Relaxed structures: I-42d CuBS2(110) on P63/mmc K3As(10-11)

2 cells of CuBS2(110) on 1 of K3As(10-11), with [1-11] along [1-210]; the film is strained by +2.2% and +0.6% in the plane and −0.7% along its normal. The learned potential PET-MAD placed the film on the substrate, for up to three pairs of terminations. DFT then relaxed up to 6 Å on each side of the interface, with the rest of the substrate held and the rest of the film rigid, and the same atoms of each slab alone.

The interface (10 As, 22 B, 22 Cu, 30 K and 44 S atoms), relaxed in r2SCAN+rVV10:
128
Lattice="5.7547 0 0 -2.8774 11.3255 0 0 0 56" pbc="T T F"
K -0.018 6.858 7.505
K 2.868 10.161 7.825
K 2.873 2.447 7.899
As -0.004 4.05 9.065
As -0.01 10.052 9.48
K 2.874 5.081 10.241
K 0 1.146 10.432
K 0.004 7.127 11.155
K 2.876 9.278 11.694
K 2.877 0.27 12.549
K 0 4.032 12.555
As 2.877 6.298 13.295
As 0 1.001 14.041
K 2.877 3.267 14.78
K 0 7.029 14.787
K 2.877 9.295 15.526
K 2.877 0.197 16.284
K 0 2.463 17.024
K 2.877 6.226 17.03
As 0 8.491 17.77
As 2.877 3.194 18.516
K 0 5.46 19.256
K 2.877 9.222 19.262
K 2.877 0.163 20.001
K 0 2.39 20.76
K 2.877 4.656 21.499
K 0 8.419 21.506
As 2.877 10.684 22.245
As 0 5.387 22.991
K 2.899 7.694 23.798
K 0.019 11.266 23.769
K 0.048 2.316 24.487
K 2.901 4.507 24.98
K 2.899 10.607 26.015
K 0.051 6.471 26.229
As 3.067 1.586 26.606
As 2.91 7.575 27.212
K 0.318 1.652 28.46
K 0.131 9.294 28.509
K 3.286 4.496 28.557
Cu 3.148 7.857 29.487
S 3.616 0.781 30.153
S -0.712 6.48 30.278
S 2.847 9.826 30.799
S 1.374 4.122 30.888
Cu 1.98 1.935 31.073
B -0.329 4.999 31.217
B 1.18 10.672 31.216
Cu 4.466 1.378 32.205
S 4.271 3.875 32.204
Cu 0.227 7.095 32.219
S -0.022 9.532 32.162
B -1.853 10.14 32.388
B 2.461 4.566 32.454
S 2.409 6.496 32.548
S 0.895 0.795 32.627
S 1.621 3.656 33.984
S 3.073 9.294 33.951
B 3.12 7.33 34.125
Cu 0.98 10.165 34.135
B 1.68 1.698 34.167
Cu -0.464 4.524 34.158
S 3.542 1.114 34.314
S -0.754 6.784 34.305
S 0.681 1.117 35.716
S 2.119 6.78 35.716
B 4.568 1.668 35.893
Cu 2.409 4.52 35.874
B 0.251 7.33 35.893
Cu -1.907 10.183 35.874
S 4.501 3.629 36.078
S 0.184 9.292 36.078
S 3.779 0.796 37.449
S -0.537 6.458 37.449
B -0.468 4.498 37.636
B 0.971 10.161 37.636
Cu 1.69 1.693 37.653
Cu 3.129 7.356 37.653
S 1.402 3.952 37.812
S 2.84 9.614 37.812
S 4.278 3.949 39.208
S -0.039 9.611 39.208
Cu 4.567 1.689 39.366
B 2.409 4.499 39.385
Cu 0.251 7.352 39.366
B -1.907 10.162 39.385
S 0.904 0.797 39.569
S 2.343 6.46 39.569
S 1.621 3.627 40.941
S 3.06 9.29 40.941
B 1.69 1.666 41.128
Cu -0.468 4.525 41.145
B 3.129 7.329 41.128
Cu 0.971 10.187 41.145
S 3.56 1.12 41.304
S -0.756 6.783 41.304
S 0.681 1.117 42.7
S 2.119 6.78 42.7
B 4.568 1.668 42.877
Cu 2.409 4.52 42.858
B 0.251 7.33 42.877
Cu -1.907 10.183 42.858
S 4.501 3.629 43.061
S 0.184 9.292 43.061
S 3.777 0.794 44.446
S -0.539 6.457 44.446
Cu 1.692 1.708 44.635
B -0.463 4.492 44.608
Cu 3.131 7.371 44.635
B 0.976 10.155 44.608
S 1.408 3.964 44.793
S 2.847 9.627 44.793
S 4.273 3.936 46.156
S -0.043 9.599 46.156
B 2.436 4.543 46.368
B -1.881 10.206 46.368
Cu 4.352 1.654 46.513
Cu 0.036 7.317 46.513
S 0.844 0.847 46.575
S 2.282 6.51 46.575
B 2.101 1.755 47.629
B 3.54 7.418 47.629
Cu -0.213 4.741 47.788
Cu 1.226 10.404 47.788
S 1.784 3.644 47.943
S 3.222 9.306 47.943
S 3.474 1.074 48.536
S -0.842 6.737 48.536

The strained slab of I-42d CuBS2(110) alone (22 B, 22 Cu and 44 S atoms), relaxed in r2SCAN+rVV10:
88
Lattice="5.7547 0 0 -2.8774 11.3255 0 0 0 32" pbc="T T F"
S 3.742 0.739 6.819
S -0.575 6.402 6.819
S 1.474 4.107 7.437
S 2.913 9.77 7.437
Cu 1.993 1.879 7.585
Cu 3.431 7.542 7.585
B -0.256 4.907 7.748
B 1.183 10.57 7.748
Cu 4.517 1.524 8.809
S 4.332 3.894 8.818
Cu 0.2 7.186 8.809
S 0.016 9.557 8.818
B 2.487 4.523 9.02
B -1.829 10.186 9.02
S 0.92 0.818 9.225
S 2.359 6.48 9.225
S 1.664 3.654 10.586
S 3.102 9.317 10.585
B 1.71 1.696 10.771
Cu -0.424 4.526 10.777
B 3.149 7.359 10.771
Cu 1.015 10.189 10.777
S 3.581 1.127 10.92
S -0.735 6.79 10.92
S 0.705 1.131 12.333
S 2.144 6.794 12.333
B 4.592 1.682 12.511
Cu 2.434 4.534 12.492
B 0.276 7.344 12.511
Cu -1.882 10.197 12.492
S 4.525 3.643 12.695
S 0.209 9.305 12.695
S 3.803 0.809 14.067
S -0.513 6.472 14.067
Cu 1.714 1.707 14.27
B -0.444 4.512 14.253
Cu 3.153 7.37 14.27
B 0.995 10.174 14.253
S 1.426 3.965 14.43
S 2.865 9.628 14.43
S 4.302 3.962 15.825
S -0.014 9.625 15.825
Cu 4.592 1.703 15.983
B 2.434 4.513 16.003
Cu 0.276 7.365 15.983
B -1.882 10.176 16.003
S 0.928 0.811 16.187
S 2.367 6.474 16.187
S 1.645 3.641 17.558
S 3.084 9.304 17.558
B 1.714 1.68 17.745
B 3.153 7.343 17.745
Cu -0.444 4.538 17.762
Cu 0.995 10.201 17.762
S 3.584 1.134 17.922
S -0.732 6.797 17.922
S 0.705 1.131 19.317
S 2.144 6.794 19.317
B 4.592 1.682 19.494
Cu 2.434 4.534 19.475
B 0.276 7.344 19.494
Cu -1.882 10.197 19.475
S 4.525 3.643 19.678
S 0.209 9.305 19.678
S 3.802 0.808 21.063
S -0.514 6.471 21.063
B -0.438 4.506 21.225
B 1 10.169 21.225
Cu 1.717 1.722 21.252
Cu 3.155 7.385 21.252
S 1.432 3.978 21.411
S 2.871 9.641 21.411
S 4.298 3.95 22.773
S -0.018 9.613 22.773
B 2.46 4.557 22.985
B -1.856 10.22 22.985
Cu 4.376 1.668 23.131
Cu 0.06 7.33 23.131
S 0.868 0.861 23.192
S 2.307 6.523 23.192
B 2.126 1.769 24.246
B 3.564 7.431 24.246
Cu -0.188 4.755 24.405
Cu 1.25 10.417 24.405
S 1.808 3.657 24.56
S 3.247 9.32 24.56
S 3.499 1.088 25.153
S -0.818 6.751 25.153
